Relaxed surfaces of AlV3S8Li2C28 (R-3)

Miller indices refer to the conventional cell with roughly a = 6.5 Å, c = 39.7 Å. A slab's termination, or an adsorbate's site, needn't be the most stable one. Unless it was free, the lattice is the bulk crystal's, which may come from another functional.

A (0001) slab (1 Al, 28 C, 2 Li, 8 S and 3 V atoms, net moment 3.8 μB), relaxed in r2SCAN:
42
Lattice="6.5293 0 0 -3.2646 5.6545 0 0 0 24.8864" pbc="T T F"
C 0 0 7.278
C 5.132 0.271 7.279
C 2.331 0.81 7.281
C 0.934 1.075 7.279
C 4.662 1.614 7.281
C 3.265 1.885 7.282
C 0.467 2.421 7.274
C -0.934 2.691 7.274
C 2.801 3.231 7.281
C 1.401 3.5 7.274
C -1.401 4.04 7.274
C 3.729 4.309 7.279
C 0.935 4.848 7.274
C -0.467 5.118 7.274
Li 0 3.77 9.534
S 0 0 11.028
S 3.265 0.005 11.005
S 1.636 2.824 11.005
S 4.892 2.825 11.005
V 1.632 0.942 12.443
V 4.897 0.942 12.443
Al 0 3.77 12.443
V 3.265 3.77 12.443
S -0.001 1.88 13.882
S 3.265 1.885 13.859
S -1.636 4.715 13.882
S 1.637 4.714 13.882
Li 0 3.77 15.353
C 0 0 17.604
C 5.132 0.271 17.606
C 2.331 0.81 17.607
C 0.934 1.075 17.606
C 4.662 1.614 17.607
C 3.265 1.885 17.608
C 0.467 2.421 17.613
C -0.935 2.691 17.613
C 2.801 3.231 17.607
C 1.401 3.5 17.613
C -1.401 4.039 17.613
C 3.729 4.309 17.606
C 0.934 4.849 17.613
C -0.467 5.118 17.613
